Relaxed structures from a DFT study of an adlayer of atomic Br on Si-terminated C49-TiSi2(021) (axes a < c < b)

They can include metastable forms and reference structures, such as a clean host or a free molecule. Learned potentials proposed many of the starting structures, and made any amorphous part.

A slab (14 Br, 60 Si and 30 Ti atoms), relaxed in rev-vdW-DF2 with the first 50 atoms held:
104
Lattice="11.7086 0 0 -1.6479 11.592 0 0 0 25" pbc="T T F"
Si 1.822 2.099 6
Si 10.859 4.418 6
Si 8.188 6.736 6
Si 5.517 9.055 6
Si 2.845 11.373 6
Si 8.806 2.053 6.371
Si 6.135 4.371 6.371
Si 3.464 6.689 6.371
Si 0.793 9.008 6.371
Si 9.83 11.326 6.371
Ti 7.108 0.096 7.026
Ti 4.437 2.414 7.026
Ti 1.766 4.732 7.026
Ti -0.906 7.051 7.026
Ti 8.132 9.369 7.026
Ti 11.299 2.226 7.299
Ti 8.627 4.544 7.299
Ti 5.956 6.863 7.299
Ti 3.285 9.181 7.299
Ti 0.614 11.499 7.299
Si 9.6 0.269 7.954
Si 6.929 2.587 7.954
Si 4.258 4.906 7.954
Si 1.586 7.224 7.954
Si -1.085 9.543 7.954
Si 4.876 0.222 8.325
Si 2.205 2.541 8.325
Si -0.466 4.859 8.325
Si 8.571 7.177 8.325
Si 5.9 9.496 8.325
Si 0.732 0.844 9.162
Si 9.77 3.162 9.162
Si 7.098 5.481 9.162
Si 4.427 7.799 9.162
Si 1.756 10.117 9.162
Si 7.717 0.797 9.533
Si 5.045 3.115 9.533
Si 2.374 5.434 9.533
Si -0.297 7.752 9.533
Si 8.74 10.07 9.533
Ti 3.347 1.158 10.188
Ti 0.676 3.477 10.188
Ti 9.713 5.795 10.188
Ti 7.042 8.114 10.188
Ti 4.371 10.432 10.188
Ti 10.209 0.97 10.46
Ti 7.538 3.289 10.46
Ti 4.866 5.607 10.46
Ti 2.195 7.926 10.46
Ti -0.476 10.244 10.46
Si 5.858 1.331 11.119
Si 3.205 3.655 11.123
Si 0.528 6.003 11.092
Si 9.534 8.324 11.117
Si 6.858 10.623 11.119
Si 1.085 1.248 11.447
Si 10.14 3.586 11.442
Si 7.444 5.891 11.452
Si 4.792 8.18 11.455
Si 2.078 10.525 11.458
Si 8.726 1.957 12.405
Si 3.392 6.528 12.447
Si 9.728 11.231 12.446
Si 6.053 4.261 12.455
Si 0.643 8.9 12.458
Si 1.288 4.188 12.695
Si 10.335 6.503 12.695
Si 3.993 1.78 12.793
Si 7.564 8.836 12.791
Si 4.921 11.071 12.819
Ti 11.278 2.199 13.243
Ti 8.609 4.515 13.233
Ti 3.222 9.101 13.161
Ti 5.917 6.775 13.292
Ti 0.527 11.462 13.281
Ti 6.494 2.004 13.572
Ti 3.782 4.281 13.642
Ti 1.14 6.686 13.613
Ti 10.061 8.987 13.632
Ti 7.431 11.348 13.571
Si 2.016 2.331 14.046
Si 8.389 6.957 14.044
Si -0.649 4.649 14.083
Si 5.63 9.166 14.271
Si 2.926 11.489 14.273
Si 9.462 2.821 14.996
Si 7.029 5.172 15.144
Si 0.415 0.74 15.165
Si 4.347 6.314 15.185
Si 0.181 9.973 15.177
Br 2.511 8.124 15.379
Br 7.85 0.962 15.558
Br 5.546 3.3 15.604
Br 8.817 10.593 15.616
Br 0.294 5.726 15.913
Br 2.527 3.404 15.976
Br 9.409 7.624 15.962
Br 4.678 0.142 16.551
Br 5.833 9.272 16.556
Br 9.791 3.195 17.217
Br 0.743 1.1 17.403
Br 7.362 5.553 17.375
Br 0.228 9.475 17.395
Br 4.019 6.071 17.455

A slab (14 Br, 60 Si and 30 Ti atoms), relaxed in rev-vdW-DF2 with the first 50 atoms held:
104
Lattice="11.7086 0 0 -1.6479 11.592 0 0 0 25" pbc="T T F"
Si 1.822 2.099 6
Si 10.859 4.418 6
Si 8.188 6.736 6
Si 5.517 9.055 6
Si 2.845 11.373 6
Si 8.806 2.053 6.371
Si 6.135 4.371 6.371
Si 3.464 6.689 6.371
Si 0.793 9.008 6.371
Si 9.83 11.326 6.371
Ti 7.108 0.096 7.026
Ti 4.437 2.414 7.026
Ti 1.766 4.732 7.026
Ti -0.906 7.051 7.026
Ti 8.132 9.369 7.026
Ti 11.299 2.226 7.299
Ti 8.627 4.544 7.299
Ti 5.956 6.863 7.299
Ti 3.285 9.181 7.299
Ti 0.614 11.499 7.299
Si 9.6 0.269 7.954
Si 6.929 2.587 7.954
Si 4.258 4.906 7.954
Si 1.586 7.224 7.954
Si -1.085 9.543 7.954
Si 4.876 0.222 8.325
Si 2.205 2.541 8.325
Si -0.466 4.859 8.325
Si 8.571 7.177 8.325
Si 5.9 9.496 8.325
Si 0.732 0.844 9.162
Si 9.77 3.162 9.162
Si 7.098 5.481 9.162
Si 4.427 7.799 9.162
Si 1.756 10.117 9.162
Si 7.717 0.797 9.533
Si 5.045 3.115 9.533
Si 2.374 5.434 9.533
Si -0.297 7.752 9.533
Si 8.74 10.07 9.533
Ti 3.347 1.158 10.188
Ti 0.676 3.477 10.188
Ti 9.713 5.795 10.188
Ti 7.042 8.114 10.188
Ti 4.371 10.432 10.188
Ti 10.209 0.97 10.46
Ti 7.538 3.289 10.46
Ti 4.866 5.607 10.46
Ti 2.195 7.926 10.46
Ti -0.476 10.244 10.46
Si 5.841 1.338 11.108
Si 3.2 3.665 11.117
Si 0.523 5.999 11.066
Si 9.545 8.32 11.117
Si 6.869 10.608 11.108
Si 10.137 3.586 11.441
Si 1.106 1.227 11.485
Si 7.425 5.905 11.485
Si 4.799 8.222 11.511
Si 2.122 10.545 11.511
Si 3.365 6.539 12.329
Si 0.657 8.888 12.329
Si 8.727 1.962 12.417
Si 6.06 4.274 12.493
Si 9.745 11.238 12.493
Si 4.961 11.112 12.649
Si 3.941 1.846 12.718
Si 1.286 4.217 12.685
Si 10.36 6.504 12.685
Si 7.639 8.798 12.718
Ti 11.272 2.227 13.267
Ti 8.632 4.518 13.267
Ti 3.211 9.096 13.411
Ti 5.883 6.842 13.455
Ti 0.603 11.424 13.455
Ti 6.462 1.987 13.553
Ti 1.157 6.729 13.551
Ti 7.424 11.314 13.553
Ti 3.753 4.368 13.66
Ti 10.162 8.967 13.66
Si 1.974 2.398 14.067
Si -0.614 4.689 14.118
Si 8.462 6.928 14.067
Si 4.803 0.093 14.181
Si 5.782 9.404 14.181
Si 3.515 6.698 14.785
Si 0.794 9.06 14.785
Si 9.543 2.901 15.105
Si 0.081 0.699 15.15
Si 7.049 4.814 15.151
Br 7.921 1.033 15.604
Br 5.394 3.183 15.602
Br 8.757 10.425 15.602
Br 0.368 5.82 15.861
Br 3.949 9.945 15.899
Br 3.284 0.451 15.955
Br 2.391 3.544 16.003
Br 9.539 7.504 16.003
Br 6.35 7.95 15.955
Br 3.484 6.626 17.121
Br 0.728 9.018 17.121
Br 9.954 3.374 17.287
Br 0.504 0.883 17.416
Br 7.171 5.259 17.416

A slab (14 Br, 60 Si and 30 Ti atoms), relaxed in rev-vdW-DF2 with the first 50 atoms held:
104
Lattice="11.7086 0 0 -1.6479 11.592 0 0 0 25" pbc="T T F"
Si 1.822 2.099 6
Si 10.859 4.418 6
Si 8.188 6.736 6
Si 5.517 9.055 6
Si 2.845 11.373 6
Si 8.806 2.053 6.371
Si 6.135 4.371 6.371
Si 3.464 6.689 6.371
Si 0.793 9.008 6.371
Si 9.83 11.326 6.371
Ti 7.108 0.096 7.026
Ti 4.437 2.414 7.026
Ti 1.766 4.732 7.026
Ti -0.906 7.051 7.026
Ti 8.132 9.369 7.026
Ti 11.299 2.226 7.299
Ti 8.627 4.544 7.299
Ti 5.956 6.863 7.299
Ti 3.285 9.181 7.299
Ti 0.614 11.499 7.299
Si 9.6 0.269 7.954
Si 6.929 2.587 7.954
Si 4.258 4.906 7.954
Si 1.586 7.224 7.954
Si -1.085 9.543 7.954
Si 4.876 0.222 8.325
Si 2.205 2.541 8.325
Si -0.466 4.859 8.325
Si 8.571 7.177 8.325
Si 5.9 9.496 8.325
Si 0.732 0.844 9.162
Si 9.77 3.162 9.162
Si 7.098 5.481 9.162
Si 4.427 7.799 9.162
Si 1.756 10.117 9.162
Si 7.717 0.797 9.533
Si 5.045 3.115 9.533
Si 2.374 5.434 9.533
Si -0.297 7.752 9.533
Si 8.74 10.07 9.533
Ti 3.347 1.158 10.188
Ti 0.676 3.477 10.188
Ti 9.713 5.795 10.188
Ti 7.042 8.114 10.188
Ti 4.371 10.432 10.188
Ti 10.209 0.97 10.46
Ti 7.538 3.289 10.46
Ti 4.866 5.607 10.46
Ti 2.195 7.926 10.46
Ti -0.476 10.244 10.46
Si 5.868 1.306 11.149
Si 3.205 3.658 11.117
Si 0.52 5.995 11.093
Si 9.537 8.325 11.116
Si 6.833 10.63 11.149
Si 10.132 3.579 11.444
Si 1.095 1.242 11.459
Si 7.442 5.896 11.459
Si 4.775 8.244 11.497
Si 2.148 10.525 11.498
Si 3.357 6.532 12.334
Si 0.653 8.881 12.334
Si 8.708 1.94 12.408
Si 6.072 4.263 12.485
Si 9.732 11.248 12.485
Si 3.979 1.832 12.741
Si 1.284 4.196 12.706
Si 10.34 6.499 12.707
Si 7.62 8.834 12.742
Si 4.898 11.041 12.825
Ti 11.269 2.225 13.23
Ti 8.632 4.515 13.228
Ti 5.871 6.806 13.273
Ti 0.569 11.409 13.273
Ti 3.177 9.056 13.426
Ti 6.472 1.973 13.605
Ti 3.77 4.349 13.638
Ti 1.17 6.745 13.581
Ti 10.141 8.982 13.638
Ti 7.409 11.323 13.604
Si 2.008 2.305 14.047
Si 8.364 6.949 14.047
Si -0.623 4.679 14.132
Si 4.55 0.106 14.438
Si 5.828 9.16 14.43
Si 3.656 6.686 14.769
Si 0.761 9.198 14.769
Si 9.481 2.832 15.026
Si 0.452 0.681 15.102
Si 6.976 5.179 15.099
Br 7.818 0.913 15.614
Br 5.519 3.382 15.584
Br 8.938 10.576 15.584
Br 2.463 3.525 15.913
Br 0.364 5.816 15.895
Br 9.508 7.571 15.913
Br 3.75 9.723 15.857
Br 4.16 0.779 16.667
Br 6.548 8.866 16.658
Br 3.629 6.586 17.084
Br 0.665 9.157 17.084
Br 9.826 3.229 17.232
Br 0.771 0.975 17.349
Br 7.222 5.54 17.347

A slab (15 Br, 60 Si and 30 Ti atoms), relaxed in rev-vdW-DF2 with the first 50 atoms held:
105
Lattice="11.7086 0 0 -1.6479 11.592 0 0 0 25" pbc="T T F"
Si 1.822 2.099 6
Si 10.859 4.418 6
Si 8.188 6.736 6
Si 5.517 9.055 6
Si 2.845 11.373 6
Si 8.806 2.053 6.371
Si 6.135 4.371 6.371
Si 3.464 6.689 6.371
Si 0.793 9.008 6.371
Si 9.83 11.326 6.371
Ti 7.108 0.096 7.026
Ti 4.437 2.414 7.026
Ti 1.766 4.732 7.026
Ti -0.906 7.051 7.026
Ti 8.132 9.369 7.026
Ti 11.299 2.226 7.299
Ti 8.627 4.544 7.299
Ti 5.956 6.863 7.299
Ti 3.285 9.181 7.299
Ti 0.614 11.499 7.299
Si 9.6 0.269 7.954
Si 6.929 2.587 7.954
Si 4.258 4.906 7.954
Si 1.586 7.224 7.954
Si -1.085 9.543 7.954
Si 4.876 0.222 8.325
Si 2.205 2.541 8.325
Si -0.466 4.859 8.325
Si 8.571 7.177 8.325
Si 5.9 9.496 8.325
Si 0.732 0.844 9.162
Si 9.77 3.162 9.162
Si 7.098 5.481 9.162
Si 4.427 7.799 9.162
Si 1.756 10.117 9.162
Si 7.717 0.797 9.533
Si 5.045 3.115 9.533
Si 2.374 5.434 9.533
Si -0.297 7.752 9.533
Si 8.74 10.07 9.533
Ti 3.347 1.158 10.188
Ti 0.676 3.477 10.188
Ti 9.713 5.795 10.188
Ti 7.042 8.114 10.188
Ti 4.371 10.432 10.188
Ti 10.209 0.97 10.46
Ti 7.538 3.289 10.46
Ti 4.866 5.607 10.46
Ti 2.195 7.926 10.46
Ti -0.476 10.244 10.46
Si 5.838 1.347 11.149
Si 9.549 8.288 11.149
Si 6.877 10.622 11.12
Si 3.161 3.682 11.151
Si 0.529 5.966 11.151
Si 1.114 1.266 11.442
Si 10.134 3.6 11.442
Si 7.456 5.916 11.45
Si 4.793 8.221 11.454
Si 2.136 10.532 11.45
Si 8.735 1.983 12.425
Si 9.771 11.245 12.425
Si 6.038 4.316 12.475
Si 3.407 6.624 12.465
Si 0.752 8.904 12.475
Si 3.868 1.891 12.792
Si 10.365 6.413 12.792
Si 7.599 8.837 12.792
Si 5.008 11.085 12.792
Si 1.231 4.117 12.865
Ti 11.256 2.176 13.179
Ti 8.555 4.511 13.204
Ti 0.59 11.423 13.204
Ti 5.948 6.839 13.258
Ti 3.262 9.17 13.258
Ti 6.464 2.066 13.602
Ti 3.75 4.396 13.638
Ti 1.154 6.65 13.638
Ti 10.173 9.009 13.603
Ti 7.503 11.343 13.578
Si 4.693 0.032 14.158
Si 8.409 6.97 14.158
Si 5.608 9.16 14.332
Si 1.803 2.044 14.382
Si 10.806 4.388 14.383
Si 10.645 1.471 15.362
Br 7.894 0.961 15.511
Si 7.496 4.216 15.501
Br 2.671 5.775 15.518
Si 0.447 10.333 15.501
Br 8.876 10.267 15.511
Br 5.175 3.205 15.58
Br -0.227 7.892 15.58
Si 6.249 6.228 15.782
Si 2.613 9.381 15.781
Br 2.185 2.507 16.573
Br -0.496 4.834 16.573
Br 5.825 9.411 16.608
Br 4.826 0.022 16.675
Br 8.38 7.099 16.677
Br 10.634 1.46 17.581
Br 7.911 3.594 17.654
Br -0.226 10.657 17.654
Br 5.241 6.052 17.819
Br 2.582 8.36 17.819

A slab (15 Br, 60 Si and 30 Ti atoms), relaxed in rev-vdW-DF2 with the first 50 atoms held:
105
Lattice="11.7086 0 0 -1.6479 11.592 0 0 0 25" pbc="T T F"
Si 1.822 2.099 6
Si 10.859 4.418 6
Si 8.188 6.736 6
Si 5.517 9.055 6
Si 2.845 11.373 6
Si 8.806 2.053 6.371
Si 6.135 4.371 6.371
Si 3.464 6.689 6.371
Si 0.793 9.008 6.371
Si 9.83 11.326 6.371
Ti 7.108 0.096 7.026
Ti 4.437 2.414 7.026
Ti 1.766 4.732 7.026
Ti -0.906 7.051 7.026
Ti 8.132 9.369 7.026
Ti 11.299 2.226 7.299
Ti 8.627 4.544 7.299
Ti 5.956 6.863 7.299
Ti 3.285 9.181 7.299
Ti 0.614 11.499 7.299
Si 9.6 0.269 7.954
Si 6.929 2.587 7.954
Si 4.258 4.906 7.954
Si 1.586 7.224 7.954
Si -1.085 9.543 7.954
Si 4.876 0.222 8.325
Si 2.205 2.541 8.325
Si -0.466 4.859 8.325
Si 8.571 7.177 8.325
Si 5.9 9.496 8.325
Si 0.732 0.844 9.162
Si 9.77 3.162 9.162
Si 7.098 5.481 9.162
Si 4.427 7.799 9.162
Si 1.756 10.117 9.162
Si 7.717 0.797 9.533
Si 5.045 3.115 9.533
Si 2.374 5.434 9.533
Si -0.297 7.752 9.533
Si 8.74 10.07 9.533
Ti 3.347 1.158 10.188
Ti 0.676 3.477 10.188
Ti 9.713 5.795 10.188
Ti 7.042 8.114 10.188
Ti 4.371 10.432 10.188
Ti 10.209 0.97 10.46
Ti 7.538 3.289 10.46
Ti 4.866 5.607 10.46
Ti 2.195 7.926 10.46
Ti -0.476 10.244 10.46
Si 0.514 5.974 11.148
Si 9.543 8.299 11.142
Si 6.866 10.624 11.148
Si 5.851 1.347 11.162
Si 3.183 3.663 11.163
Si 1.107 1.283 11.438
Si 10.133 3.592 11.438
Si 7.47 5.907 11.449
Si 4.801 8.22 11.438
Si 2.138 10.55 11.438
Si 8.741 1.976 12.449
Si 3.396 6.611 12.445
Si 0.735 8.939 12.428
Si 9.769 11.26 12.428
Si 6.075 4.299 12.458
Si 3.935 1.833 12.842
Si 10.326 6.459 12.802
Si 7.608 8.814 12.803
Si 1.262 4.149 12.874
Si 4.952 11.104 12.875
Ti 11.252 2.199 13.186
Ti 8.598 4.503 13.222
Ti 5.919 6.825 13.219
Ti 3.262 9.13 13.185
Ti 0.59 11.473 13.178
Ti 6.486 2.086 13.621
Ti 3.827 4.397 13.622
Ti 1.122 6.715 13.597
Ti 10.169 9.019 13.577
Ti 7.513 11.329 13.598
Si 8.36 6.935 14.236
Si 1.844 2.151 14.342
Si 10.936 4.523 14.328
Si 5.604 9.134 14.332
Si 2.891 11.4 14.344
Si 10.444 1.7 15.38
Si 2.878 8.262 15.38
Si -0.027 10.774 15.354
Br 5.161 3.244 15.546
Br -0.145 7.961 15.529
Br 8.929 10.251 15.53
Br 7.972 1.041 15.568
Si 7.734 4.431 15.592
Br 2.576 5.718 15.568
Si 5.962 5.947 15.581
Br 4.895 0.158 16.572
Br 2.145 2.546 16.572
Br -0.523 4.821 16.584
Br 8.503 7.09 16.611
Br 5.878 9.433 16.585
Br 10.644 1.437 17.598
Br 2.595 8.421 17.598
Br -0.048 10.738 17.585
Br 7.931 3.684 17.735
Br 5.202 6.055 17.726

A slab (15 Br, 60 Si and 30 Ti atoms), relaxed in rev-vdW-DF2 with the first 50 atoms held:
105
Lattice="11.7086 0 0 -1.6479 11.592 0 0 0 25" pbc="T T F"
Si 1.822 2.099 6
Si 10.859 4.418 6
Si 8.188 6.736 6
Si 5.517 9.055 6
Si 2.845 11.373 6
Si 8.806 2.053 6.371
Si 6.135 4.371 6.371
Si 3.464 6.689 6.371
Si 0.793 9.008 6.371
Si 9.83 11.326 6.371
Ti 7.108 0.096 7.026
Ti 4.437 2.414 7.026
Ti 1.766 4.732 7.026
Ti -0.906 7.051 7.026
Ti 8.132 9.369 7.026
Ti 11.299 2.226 7.299
Ti 8.627 4.544 7.299
Ti 5.956 6.863 7.299
Ti 3.285 9.181 7.299
Ti 0.614 11.499 7.299
Si 9.6 0.269 7.954
Si 6.929 2.587 7.954
Si 4.258 4.906 7.954
Si 1.586 7.224 7.954
Si -1.085 9.543 7.954
Si 4.876 0.222 8.325
Si 2.205 2.541 8.325
Si -0.466 4.859 8.325
Si 8.571 7.177 8.325
Si 5.9 9.496 8.325
Si 0.732 0.844 9.162
Si 9.77 3.162 9.162
Si 7.098 5.481 9.162
Si 4.427 7.799 9.162
Si 1.756 10.117 9.162
Si 7.717 0.797 9.533
Si 5.045 3.115 9.533
Si 2.374 5.434 9.533
Si -0.297 7.752 9.533
Si 8.74 10.07 9.533
Ti 3.347 1.158 10.188
Ti 0.676 3.477 10.188
Ti 9.713 5.795 10.188
Ti 7.042 8.114 10.188
Ti 4.371 10.432 10.188
Ti 10.209 0.97 10.46
Ti 7.538 3.289 10.46
Ti 4.866 5.607 10.46
Ti 2.195 7.926 10.46
Ti -0.476 10.244 10.46
Si 5.85 1.345 11.08
Si 3.179 3.663 11.08
Si 0.508 5.982 11.081
Si 9.546 8.3 11.08
Si 6.874 10.618 11.079
Si 1.082 1.246 11.515
Si 10.118 3.565 11.515
Si 7.448 5.883 11.515
Si 4.776 8.202 11.515
Si 2.105 10.52 11.515
Si 8.683 1.91 12.347
Si 6.012 4.229 12.349
Si 0.669 8.866 12.349
Si 9.707 11.184 12.349
Si 3.341 6.548 12.35
Si 3.938 1.839 12.713
Si 1.266 4.157 12.715
Si 10.304 6.475 12.714
Si 7.633 8.794 12.713
Si 4.961 11.113 12.713
Ti 6.441 2.026 13.549
Ti 11.191 2.102 13.509
Ti 8.52 4.42 13.51
Ti 5.848 6.738 13.51
Ti 10.136 8.981 13.55
Ti 3.177 9.056 13.511
Ti 7.465 11.299 13.549
Ti 0.506 11.375 13.51
Ti 3.77 4.344 13.55
Ti 1.099 6.662 13.551
Si 4.683 0 14.1
Si 2.012 2.319 14.102
Si -0.66 4.635 14.103
Si 8.378 6.955 14.101
Si 5.708 9.274 14.099
Si 8.732 1.965 14.839
Si 6.06 4.285 14.839
Si 3.39 6.603 14.841
Si 0.718 8.922 14.841
Si 9.754 11.239 14.838
Br 5.66 1.124 15.852
Br 2.989 3.443 15.854
Br 0.317 5.762 15.854
Br 9.354 8.08 15.853
Br 6.682 10.398 15.853
Br 2.513 0.198 16.039
Br -0.158 2.516 16.038
Br 8.88 4.835 16.039
Br 6.208 7.152 16.039
Br 3.536 9.471 16.04
Br 8.587 1.799 17.186
Br 5.917 4.116 17.187
Br 3.243 6.435 17.188
Br 0.572 8.754 17.188
Br 9.61 11.073 17.186

A slab (60 Si and 30 Ti atoms), relaxed in rev-vdW-DF2 with the first 50 atoms held:
90
Lattice="11.7086 0 0 -1.6479 11.592 0 0 0 25" pbc="T T F"
Si 1.822 2.099 6
Si 10.859 4.418 6
Si 8.188 6.736 6
Si 5.517 9.055 6
Si 2.845 11.373 6
Si 8.806 2.053 6.371
Si 6.135 4.371 6.371
Si 3.464 6.689 6.371
Si 0.793 9.008 6.371
Si 9.83 11.326 6.371
Ti 7.108 0.096 7.026
Ti 4.437 2.414 7.026
Ti 1.766 4.732 7.026
Ti -0.906 7.051 7.026
Ti 8.132 9.369 7.026
Ti 11.299 2.226 7.299
Ti 8.627 4.544 7.299
Ti 5.956 6.863 7.299
Ti 3.285 9.181 7.299
Ti 0.614 11.499 7.299
Si 9.6 0.269 7.954
Si 6.929 2.587 7.954
Si 4.258 4.906 7.954
Si 1.586 7.224 7.954
Si -1.085 9.543 7.954
Si 4.876 0.222 8.325
Si 2.205 2.541 8.325
Si -0.466 4.859 8.325
Si 8.571 7.177 8.325
Si 5.9 9.496 8.325
Si 0.732 0.844 9.162
Si 9.77 3.162 9.162
Si 7.098 5.481 9.162
Si 4.427 7.799 9.162
Si 1.756 10.117 9.162
Si 7.717 0.797 9.533
Si 5.045 3.115 9.533
Si 2.374 5.434 9.533
Si -0.297 7.752 9.533
Si 8.74 10.07 9.533
Ti 3.347 1.158 10.188
Ti 0.676 3.477 10.188
Ti 9.713 5.795 10.188
Ti 7.042 8.114 10.188
Ti 4.371 10.432 10.188
Ti 10.209 0.97 10.46
Ti 7.538 3.289 10.46
Ti 4.866 5.607 10.46
Ti 2.195 7.926 10.46
Ti -0.476 10.244 10.46
Si 5.844 1.337 11.136
Si 3.174 3.655 11.136
Si 0.501 5.974 11.136
Si 9.538 8.293 11.136
Si 6.867 10.611 11.136
Si 1.15 1.324 11.515
Si 10.186 3.641 11.515
Si 7.515 5.962 11.515
Si 4.844 8.28 11.515
Si 2.173 10.598 11.515
Si 8.716 1.948 12.325
Si 6.044 4.267 12.326
Si 3.373 6.585 12.325
Si 0.702 8.903 12.325
Si 9.739 11.222 12.326
Si 3.926 1.825 12.813
Si 1.255 4.144 12.813
Si 10.292 6.462 12.813
Si 7.621 8.781 12.813
Si 4.95 11.099 12.813
Ti 11.252 2.171 13.336
Ti 8.58 4.49 13.336
Ti 5.909 6.809 13.337
Ti 3.238 9.127 13.337
Ti 0.567 11.445 13.337
Ti 6.462 2.049 13.614
Ti 3.791 4.368 13.615
Ti 1.119 6.686 13.614
Ti 10.157 9.005 13.615
Ti 7.485 11.323 13.614
Si 4.795 0.128 14.366
Si 2.124 2.446 14.365
Si -0.549 4.764 14.364
Si 8.488 7.084 14.365
Si 5.818 9.402 14.366
Si 8.889 2.147 14.641
Si 6.216 4.465 14.642
Si 3.545 6.783 14.641
Si 0.874 9.101 14.641
Si 9.911 11.42 14.642
